Relaxed point defects in Bi4MgO9 (P2/c)

Each is one defect in a periodic cell, named by the atoms that it adds and removes. Nearby atoms may have rearranged, and its site needn't be the most stable one. Unless it was free, the lattice is the bulk crystal's, which may come from another functional.

O in place of one Mg atom (Bi16Mg3O37, charge -2, atomic moments summing to 1.8 μB), loosely relaxed in r2SCAN:
56
Lattice="8.26 -5.6588 -0.0192 -8.26 -5.6588 0.0192 -1.0803 -5.6588 -8.5183" pbc="T T T"
O 4.228 -11.343 -8.252
Bi 0.121 -10.267 -8.133
O -3.552 -8.302 -8.069
Bi 0.192 -15.695 -7.973
O -3.713 -11.296 -7.686
O -0.713 -12.223 -7.544
Bi 2.89 -12.821 -7.352
Bi -5.42 -12.68 -7.422
O -1.145 -6.33 -7.41
O -1.971 -14.364 -6.848
O -1.042 -9.202 -6.822
O 1.426 -10.861 -6.56
Mg -2.964 -9.723 -6.384
O 5.352 -9.553 -6.409
O 1.158 -5.626 -6.313
O -4.945 -9.284 -6.093
O 4.287 -8.839 -5.911
Bi -0.551 -7.268 -5.568
O 3.519 -11.987 -5.375
Bi -0.312 -12.639 -5.282
O 3.299 -6.612 -5.18
O -2.043 -11.207 -5.094
O -2.415 -8.33 -4.779
Bi -5.998 -10.399 -4.717
Bi 2.437 -10.11 -4.749
O -1.791 -5.709 -4.639
O -7.441 -8.923 -4.379
O 6.462 -8.082 -4.128
Bi 4.949 -6.672 -3.856
Bi -3.462 -6.824 -3.763
O 0.903 -11.401 -3.737
O 1.276 -8.676 -3.585
O -4.345 -10.463 -3.396
O 1.038 -5.773 -3.352
O -4.516 -5.001 -3.13
Bi -0.696 -4.317 -3.103
Bi -0.51 -9.763 -2.872
O -4.854 -7.842 -2.609
O 3.891 -7.793 -2.516
O -2.134 -11.495 -2.231
Mg 1.909 -7.314 -2.058
O -2.306 -6.171 -2.104
Mg -6.526 -6.855 -1.887
O -0.01 -2.273 -1.642
O 0.022 -8.03 -1.438
Bi 4.115 -4.143 -1.278
O 0.254 -10.887 -1.193
Bi -3.882 -4.104 -1.22
O -0.42 -4.915 -0.896
O 2.528 -5.733 -0.82
O 2.692 -8.658 -0.51
Bi 6.964 -6.796 -0.523
O -5.399 -5.71 -0.455
Bi -1.274 -6.821 -0.348
O 2.415 -3.017 -0.262
O -2.835 -8.185 -0.206

O in place of one Mg atom (Bi16Mg3O37, charge -4), loosely relaxed in r2SCAN:
56
Lattice="8.26 -5.6588 -0.0192 -8.26 -5.6588 0.0192 -1.0803 -5.6588 -8.5183" pbc="T T T"
O 4.33 -11.352 -8.196
Bi 0.047 -15.645 -8.062
Bi 0.226 -10.284 -8.127
O -3.475 -8.342 -8.025
O -0.561 -12.199 -7.585
O -3.723 -11.319 -7.616
Bi -5.456 -12.721 -7.417
O -1.114 -6.337 -7.438
Bi 2.982 -12.798 -7.265
O -1.876 -14.031 -6.934
O -0.918 -9.209 -6.781
O 1.59 -10.834 -6.638
Mg -2.876 -9.71 -6.385
O 5.381 -9.231 -6.404
O -7.327 -10.843 -6.136
O -4.829 -9.205 -5.987
O 4.386 -8.365 -5.857
Bi -0.47 -7.151 -5.529
Bi -0.297 -12.72 -5.348
O -4.632 -6.33 -5.334
O -2.031 -11.32 -5.153
O 3.07 -6.54 -5.202
Bi 2.464 -9.984 -4.72
O -2.271 -8.344 -4.746
Bi -5.971 -10.282 -4.644
O -1.813 -5.7 -4.593
O 6.566 -8.129 -4.081
Bi 4.866 -6.88 -4.035
O 0.796 -11.365 -3.858
O -7.196 -8.738 -3.942
O 0.988 -8.654 -3.669
Bi -3.405 -6.864 -3.729
O -4.256 -10.589 -3.437
O 1.034 -5.749 -3.325
Bi -0.652 -9.828 -2.978
Bi -0.609 -4.265 -2.952
O -4.839 -5.307 -2.947
O 3.681 -8.087 -2.839
O -4.759 -8.004 -2.657
O 5.911 -6.161 -2.236
Mg 1.798 -7.365 -2.133
Mg -6.465 -6.863 -2.119
O -2.321 -6.16 -2.033
O 0.09 -2.342 -1.603
O -0.091 -8.083 -1.432
O 0.17 -10.963 -1.301
Bi 4.2 -4.266 -1.318
Bi -4.017 -4.175 -1.268
O 2.57 -5.762 -0.931
O -0.411 -4.931 -0.812
O 2.598 -8.66 -0.605
Bi -1.263 -1.206 -0.524
O -5.462 -5.71 -0.39
O 2.52 -3.081 -0.325
O -2.978 -8.127 -0.191
Bi -1.278 -6.881 -0.233

O in place of one Mg atom (Bi16Mg3O37, charge -1, atomic moments summing to 0.9 μB), loosely relaxed in r2SCAN:
56
Lattice="8.26 -5.6588 -0.0192 -8.26 -5.6588 0.0192 -1.0803 -5.6588 -8.5183" pbc="T T T"
O 4.209 -11.337 -8.261
Bi 0.12 -10.248 -8.116
O -3.61 -8.287 -8.142
Bi 0.214 -15.707 -7.95
O -3.675 -11.267 -7.755
O -0.735 -12.277 -7.523
Bi 2.848 -12.85 -7.421
Bi -5.359 -12.647 -7.419
O -1.143 -6.321 -7.409
O -1.113 -9.164 -6.914
O -2.324 -14.542 -6.58
O 1.296 -10.781 -6.382
Mg -2.979 -9.742 -6.402
O 1.199 -5.666 -6.337
O 5.065 -9.745 -6.227
O -4.952 -9.276 -6.136
O 3.784 -9.044 -5.951
Bi -0.521 -7.306 -5.609
Bi -0.294 -12.612 -5.261
O -4.773 -6.375 -5.343
O 3.416 -6.534 -5.243
O -1.993 -11.16 -5.066
O -2.408 -8.336 -4.804
Bi -5.978 -10.39 -4.739
Bi 2.447 -10.28 -4.702
O -1.723 -5.739 -4.65
O -7.454 -8.938 -4.44
O 6.438 -8.068 -4.152
O 1.421 -8.746 -3.783
Bi -3.409 -6.824 -3.778
Bi 4.979 -6.611 -3.824
O 0.989 -11.479 -3.631
O -4.359 -10.428 -3.371
O 1.09 -5.774 -3.37
O -4.343 -4.877 -3.245
Bi -0.686 -4.316 -3.146
Bi -0.456 -9.755 -2.891
O -4.788 -7.785 -2.573
O 3.935 -7.698 -2.445
O -2.097 -11.391 -2.236
Mg 1.959 -7.259 -2.056
O -2.308 -6.13 -2.11
Mg -6.504 -6.94 -1.795
O 0.075 -7.974 -1.569
O -0.051 -2.244 -1.646
Bi 4.151 -4.112 -1.252
Bi -3.861 -4.083 -1.207
O 0.214 -10.822 -1.15
O -0.34 -4.937 -0.948
O 2.568 -5.737 -0.707
O 2.702 -8.632 -0.487
Bi 6.954 -6.754 -0.524
O -5.426 -5.667 -0.476
Bi -1.226 -6.803 -0.418
O 2.395 -2.995 -0.279
O -2.698 -8.237 -0.188

O in place of one Mg atom (Bi16Mg3O37, charge -3, atomic moments summing to 0.9 μB), loosely relaxed in r2SCAN:
56
Lattice="8.26 -5.6588 -0.0192 -8.26 -5.6588 0.0192 -1.0803 -5.6588 -8.5183" pbc="T T T"
O 4.312 -11.348 -8.212
Bi 0.184 -10.324 -8.088
O -3.455 -8.326 -8.056
Bi 0.157 -15.68 -7.971
O -3.708 -11.273 -7.651
O -0.721 -12.213 -7.566
Bi -5.45 -12.678 -7.433
O -1.093 -6.332 -7.403
Bi 2.984 -12.825 -7.291
O -1.883 -14.26 -6.936
O -0.953 -9.22 -6.765
O 1.39 -11.045 -6.519
O 5.419 -9.475 -6.526
Mg -2.894 -9.721 -6.374
O 1.159 -5.541 -6.27
O -4.854 -9.257 -6.034
O 4.371 -8.791 -6.027
Bi -0.512 -7.224 -5.506
Bi -0.294 -12.624 -5.312
O -4.68 -6.326 -5.34
O 3.273 -6.621 -5.19
O -2.045 -11.237 -5.089
Bi 2.392 -10 -4.752
Bi -5.951 -10.373 -4.695
O -2.348 -8.332 -4.71
O -1.807 -5.688 -4.595
O -7.354 -8.87 -4.323
O 6.452 -8.138 -4.141
Bi 4.928 -6.752 -3.897
O 0.791 -11.341 -3.782
Bi -3.47 -6.833 -3.731
O 1.032 -8.633 -3.624
O -4.303 -10.528 -3.386
O 1.052 -5.751 -3.353
Bi -0.628 -4.257 -3.059
O -4.844 -5.204 -2.984
Bi -0.634 -9.728 -2.876
O 3.74 -7.967 -2.732
O -4.845 -7.922 -2.608
O 6.037 -6.04 -2.215
Mg 1.815 -7.339 -2.108
Mg -6.459 -6.649 -2.084
O -2.372 -6.068 -2.074
O 0.143 -2.245 -1.659
O -0.083 -7.978 -1.453
Bi -3.989 -4.096 -1.296
O 0.211 -10.851 -1.207
Bi 4.172 -4.209 -1.249
O 2.547 -5.758 -0.873
O -0.386 -4.872 -0.867
O 2.595 -8.66 -0.583
Bi -1.211 -1.18 -0.502
O -5.43 -5.71 -0.42
Bi -1.313 -6.771 -0.331
O -2.894 -8.117 -0.233
O 2.582 -3.131 -0.077

O in place of one Bi atom (Bi15Mg4O37, charge -1), loosely relaxed in r2SCAN:
56
Lattice="8.26 -5.6588 -0.0192 -8.26 -5.6588 0.0192 -1.0803 -5.6588 -8.5183" pbc="T T T"
O -3.551 -13.931 -8.31
Bi 0.118 -15.693 -8.117
Bi 0.295 -10.246 -7.991
O -3.41 -8.254 -7.92
O 4.563 -11.217 -7.799
O -3.496 -11.292 -7.729
O -0.707 -6.375 -7.618
O -0.763 -12.091 -7.486
Bi -5.185 -12.702 -7.386
Bi 3.031 -12.874 -7.207
O -0.944 -9.098 -6.837
O -1.112 -14.751 -6.748
O -6.954 -10.838 -6.506
Mg 5.326 -9.854 -6.376
Mg -2.848 -9.713 -6.428
O 1.323 -10.954 -6.288
O 3.511 -9.007 -6.031
O -4.685 -9 -5.774
Bi -0.418 -7.079 -5.526
Bi -0.53 -12.826 -5.442
O -4.856 -11.943 -5.376
O 3.426 -11.881 -5.148
O -2.099 -5.582 -4.987
O -2.049 -11.258 -4.854
Bi -5.988 -10.197 -4.713
O -2.154 -8.313 -4.695
Bi 2.339 -10.017 -4.622
O 5.992 -8.309 -4.584
O 0.774 -8.703 -4.23
O -7.136 -8.646 -3.851
Bi -3.349 -6.866 -3.796
Bi 4.715 -6.836 -3.831
O 0.778 -5.676 -3.753
O 0.92 -11.289 -3.494
O 3.659 -5.013 -3.2
Bi -0.707 -9.849 -3.091
O 3.258 -8.061 -3.071
Bi -0.684 -4.187 -2.975
O -4.664 -5.17 -2.889
O -4.554 -7.929 -2.515
Mg -6.522 -7.262 -2.37
O -2.022 -6.177 -2.299
O 5.674 -6.247 -2.022
Mg 2.024 -7.362 -1.671
O -0.093 -2.194 -1.73
O 0.128 -8.002 -1.553
O -4.748 -4.845 -1.538
Bi 4.287 -4.246 -1.205
O -0.37 -10.523 -0.986
O -0.01 -4.987 -1.049
O -5.706 -5.731 -0.903
O 2.793 -5.808 -0.585
Bi -1.144 -6.782 -0.466
Bi -1.245 -1.116 -0.404
O 2.562 -3.101 -0.331
O 2.477 -8.495 -0.015

O in place of one Bi atom (Bi15Mg4O37, charge -3), loosely relaxed in r2SCAN:
56
Lattice="8.26 -5.6588 -0.0192 -8.26 -5.6588 0.0192 -1.0803 -5.6588 -8.5183" pbc="T T T"
Bi 0.12 -15.714 -8.096
Bi 0.243 -10.216 -8.03
O -3.382 -8.295 -8.016
O 4.471 -11.234 -7.929
O -0.69 -12.128 -7.58
O -3.414 -11.424 -7.532
Bi -5.21 -12.725 -7.401
O -1.073 -6.241 -7.42
Bi 3.008 -13.037 -7.344
O -1.193 -14.686 -6.833
O -0.934 -9.114 -6.736
Mg 5.382 -10.055 -6.455
O 1.335 -10.97 -6.388
O -7.118 -10.91 -6.392
Mg -2.847 -9.757 -6.421
O -4.779 -9.184 -6.008
O 3.662 -9.136 -6.015
Bi -0.497 -12.807 -5.482
Bi -0.494 -7.093 -5.485
O -4.826 -6.468 -5.314
O 3.263 -6.412 -5.268
O -2.036 -11.218 -4.993
O -2.023 -5.517 -4.923
Bi -6.002 -10.238 -4.697
Bi 2.451 -10.215 -4.726
O -2.24 -8.205 -4.578
O 6.136 -8.219 -4.461
O 1.131 -8.724 -4.059
O -7.161 -8.662 -3.905
Bi 4.806 -6.728 -3.836
Bi -3.44 -6.671 -3.718
O 0.938 -11.403 -3.615
O 0.857 -5.699 -3.561
O -4.417 -10.452 -3.333
O 3.836 -10.543 -3.227
Bi -0.562 -9.809 -3.091
Bi -0.75 -4.202 -2.992
O 3.666 -7.787 -2.596
O -4.657 -7.866 -2.547
Mg -6.566 -7.229 -2.349
O -2.06 -6.075 -2.241
O 5.932 -5.958 -2.192
Mg 1.944 -7.313 -1.841
O 0.048 -7.924 -1.676
O -0.099 -2.192 -1.715
Bi 4.209 -4.139 -1.269
O -0.281 -10.53 -1.035
O -0.223 -4.839 -0.937
O -5.996 -5.816 -0.831
O 2.617 -5.685 -0.782
O -4.607 -5.675 -0.574
Bi -1.174 -6.763 -0.464
Bi 6.967 -6.727 -0.497
O 2.504 -3.025 -0.274
O 2.397 -8.495 -0.125
O -2.56 -8.252 -0.014

O in place of one Bi atom (Bi15Mg4O37, charge -5), loosely relaxed in r2SCAN:
56
Lattice="8.26 -5.6588 -0.0192 -8.26 -5.6588 0.0192 -1.0803 -5.6588 -8.5183" pbc="T T T"
O -3.523 -13.915 -8.299
O -3.503 -8.303 -8.169
Bi 0.141 -15.731 -8.111
Bi 0.241 -10.021 -7.977
O 4.593 -11.219 -7.827
O -3.441 -11.3 -7.737
Bi -5.255 -12.66 -7.483
O -0.783 -12.128 -7.542
O -0.799 -6.389 -7.531
Bi 2.983 -12.855 -7.378
O -1.099 -14.773 -6.764
O -1.205 -8.945 -6.578
O -6.937 -10.848 -6.518
Mg -2.936 -9.842 -6.479
O 1.186 -11.094 -6.256
Mg 5.325 -9.795 -6.344
O 3.448 -9.161 -6.064
O -4.699 -9.087 -5.956
Bi -0.569 -12.794 -5.51
Bi -0.564 -7.188 -5.448
O -4.91 -11.964 -5.336
O -4.908 -6.482 -5.234
O -2.107 -11.229 -4.953
O -2.136 -5.55 -5.016
Bi 2.35 -10.255 -4.716
Bi -5.945 -10.18 -4.738
O 5.893 -8.277 -4.715
O 0.906 -8.807 -4.245
O -2.138 -8.148 -4.171
O -7.135 -8.651 -3.888
Bi 4.705 -6.793 -3.834
O 0.836 -5.667 -3.752
Bi -3.469 -6.602 -3.687
O 0.922 -11.407 -3.491
O 3.838 -10.43 -3.275
O -4.496 -10.526 -3.24
Bi -0.661 -9.833 -3.079
Bi -0.656 -4.245 -2.979
O 3.331 -7.817 -2.806
O -4.657 -7.855 -2.6
Mg -6.548 -7.266 -2.361
O 5.956 -6.252 -2.193
O -2.106 -5.988 -2.194
O 0.07 -8.008 -1.709
Mg 1.932 -7.14 -1.64
O 0.034 -2.343 -1.549
O 0.144 -5.215 -1.232
Bi 4.385 -4.158 -1.233
O -0.36 -10.539 -0.98
O -5.967 -5.724 -0.97
O -4.579 -5.649 -0.698
O 2.986 -5.732 -0.612
Bi -1.143 -6.783 -0.496
Bi -1.225 -1.134 -0.409
O 2.902 -2.945 -0.247
O 2.365 -8.417 -0.049

O in place of one Bi atom (Bi15Mg4O37, charge -2, atomic moments summing to 0.9 μB), loosely relaxed in r2SCAN:
56
Lattice="8.26 -5.6588 -0.0192 -8.26 -5.6588 0.0192 -1.0803 -5.6588 -8.5183" pbc="T T T"
O 1.47 -14.205 -8.483
O -3.566 -13.915 -8.499
Bi 0.085 -15.676 -8.128
Bi 0.306 -10.241 -7.986
O -3.422 -8.268 -7.946
O 4.586 -11.228 -7.781
O -3.409 -11.345 -7.66
O -0.744 -6.361 -7.609
O -0.69 -12.104 -7.497
Bi -5.139 -12.748 -7.4
Bi 3.042 -12.863 -7.184
O -0.953 -9.093 -6.853
O -1.151 -14.72 -6.784
O -7.019 -10.839 -6.492
Mg 5.346 -9.882 -6.376
Mg -2.841 -9.709 -6.427
O 1.354 -10.93 -6.311
O 3.595 -8.917 -6.146
O -4.705 -9.033 -5.816
Bi -0.437 -7.063 -5.51
Bi -0.472 -12.731 -5.387
O -4.903 -11.96 -5.363
O 3.422 -11.922 -5.138
O -2.054 -11.205 -4.869
O -2.111 -5.532 -4.941
Bi -6.017 -10.197 -4.737
O -2.206 -8.287 -4.729
Bi 2.372 -9.924 -4.626
O 6.042 -8.25 -4.529
O 0.672 -8.685 -4.257
O -7.164 -8.631 -3.884
Bi -3.371 -6.855 -3.769
Bi 4.712 -6.802 -3.838
O 0.75 -5.656 -3.763
O 0.766 -11.35 -3.559
O 3.665 -4.972 -3.235
Bi -0.752 -9.854 -3.111
O 3.293 -8.027 -3.026
Bi -0.716 -4.193 -2.983
O -4.65 -5.22 -2.802
O -4.601 -7.95 -2.511
Mg -6.572 -7.227 -2.41
O -1.964 -6.221 -2.308
O 5.688 -6.229 -2.037
O -0.092 -2.225 -1.71
Mg 2.104 -7.408 -1.577
O 0.222 -8.038 -1.475
O -4.683 -5.043 -1.42
Bi 4.271 -4.209 -1.233
O -0.379 -10.543 -1.011
O -0.009 -4.974 -1.047
O -5.818 -5.796 -0.893
O 2.796 -5.796 -0.605
Bi -1.085 -6.791 -0.464
Bi -1.249 -1.122 -0.411
O 2.578 -3.093 -0.289
